Relaxed crystal structures

BaCo(CO3)2 (R-3m), relaxed in r2SCAN:
{"group": "R-3m", "cell": {"a": 5.02, "c": 16.792}, "sites": [["Ba", "3a", 0, 0, 0], ["Co", "3b", 0, 0, 0.5], ["C", "6c", 0, 0, 0.2411], ["O", "18h", 0.1476, 0.8524, 0.244]]}

BaCo(CO3)2 (R-3), relaxed in r2SCAN:
{"group": "R-3", "cell": {"a": 5.014, "c": 16.986}, "sites": [["Ba", "3a", 0, 0, 0], ["Co", "3b", 0, 0, 0.5], ["C", "6c", 0, 0, 0.2387], ["O", "18f", 0.1916, -0.0995, 0.2413]]}

RaBaCoF6 (I4mm), relaxed in r2SCAN:
{"group": "I4mm", "cell": {"a": 4.155, "c": 16.155}, "sites": [["Ba", "2a", 0, 0, 0.646], ["Ra", "2a", 0, 0, 0.348], ["Co", "2a", 0, 0, -0.0017], ["F", "4b", 0, 0.5, -0.0012], ["F", "2a", 0, 0, 0.1179], ["F", "2a", 0, 0, 0.8774], ["F", "4b", 0, 0.5, 0.2436]]}

BaCoF4 (I-42m), relaxed in r2SCAN:
{"group": "I-42m", "cell": {"a": 5.571, "c": 6.817}, "sites": [["Ba", "2b", 0, 0, 0.5], ["Co", "2a", 0, 0, 0], ["F", "8i", 0.1951, 0.1951, 0.1669]]}

Ba2CoF6 (Fm-3m), relaxed in r2SCAN:
{"group": "Fm-3m", "cell": {"a": 8.127}, "sites": [["Ba", "8c", 0.25, 0.25, 0.25], ["Co", "4a", 0, 0, 0], ["F", "24e", 0.245, 0, 0]]}
